Relaxed crystal structures

Se5S (C2), relaxed in r2SCAN+rVV10:
{"group": "C2", "cell": {"a": 7.493, "b": 4.309, "c": 29.547, "beta": 89.79}, "sites": [["S", "2a", 0, 0.193, 0], ["S", "4c", 0.1016, 0.9028, 0.0493], ["Se", "4c", 0.8899, 0.8778, 0.1031], ["Se", "4c", 0.0022, 0.2172, 0.16], ["Se", "4c", 0.1159, 0.8749, 0.2166], ["Se", "4c", 0.8882, 0.875, 0.2732], ["Se", "4c", 0.0014, 0.2165, 0.3299], ["Se", "4c", 0.1145, 0.8749, 0.3866], ["Se", "4c", 0.8869, 0.8749, 0.4433], ["Se", "2b", 0, 0.2164, 0.5]]}

Se7S2 (C2), relaxed in r2SCAN+rVV10:
{"group": "C2", "cell": {"a": 7.507, "b": 4.298, "c": 14.681, "beta": 90.24}, "sites": [["Se", "2a", 0, 0.225, 0], ["Se", "4c", 0.1151, 0.8828, 0.1141], ["Se", "4c", 0.8891, 0.8833, 0.228], ["Se", "4c", 0.0033, 0.2229, 0.3427], ["S", "4c", 0.0978, 0.8922, 0.4512]]}

Se3S (C2), relaxed in r2SCAN+rVV10:
{"group": "C2", "cell": {"a": 7.514, "b": 4.312, "c": 19.483, "beta": 89.7}, "sites": [["S", "2a", 0, 0.193, 0], ["S", "4c", 0.1012, 0.903, 0.0747], ["Se", "4c", 0.8898, 0.8781, 0.1562], ["Se", "4c", 0.0015, 0.2173, 0.2425], ["Se", "4c", 0.1147, 0.8751, 0.3282], ["Se", "4c", 0.8873, 0.8752, 0.4141], ["Se", "2b", 0, 0.2165, 0.5]]}

Se5S (P1), relaxed in r2SCAN+rVV10:
{"group": "P1", "cell": {"a": 6.705, "b": 6.576, "c": 6.603, "alpha": 114.49, "beta": 116.06, "gamma": 115.15}, "sites": [["S", "1a", 0.258, 0.149, 0.925], ["Se", "1a", 0.9062, 0.2792, 0.166], ["Se", "1a", 0.1625, 0.919, 0.3012], ["Se", "1a", 0.7099, 0.8297, 0.0907], ["Se", "1a", 0.0843, 0.7261, 0.8531], ["Se", "1a", 0.8406, 0.0783, 0.7241]]}

Se5S (C2), relaxed in r2SCAN+rVV10:
{"group": "C2", "cell": {"a": 7.482, "b": 4.311, "c": 59.108, "beta": 89.9}, "sites": [["S", "4c", 0.9024, 0.902, 0.0125], ["S", "4c", -0.0003, 0.1949, 0.0375], ["S", "4c", 0.1017, 0.9044, 0.0621], ["Se", "4c", 0.8898, 0.879, 0.0889], ["Se", "4c", 0.0025, 0.2183, 0.1174], ["Se", "4c", 0.1165, 0.876, 0.1457], ["Se", "4c", 0.8888, 0.8761, 0.174], ["Se", "4c", 0.0024, 0.2176, 0.2024], ["Se", "4c", 0.1159, 0.8761, 0.2307], ["Se", "4c", 0.8882, 0.8761, 0.2591], ["Se", "4c", 0.0017, 0.2176, 0.2874], ["Se", "4c", 0.1152, 0.8761, 0.3157], ["Se", "4c", 0.8875, 0.8761, 0.3441], ["Se", "4c", 0.001, 0.2176, 0.3724], ["Se", "4c", 0.1145, 0.8761, 0.4008], ["Se", "4c", 0.8869, 0.8761, 0.4291], ["Se", "4c", 0.0003, 0.2176, 0.4575], ["Se", "4c", 0.1138, 0.8761, 0.4858]]}
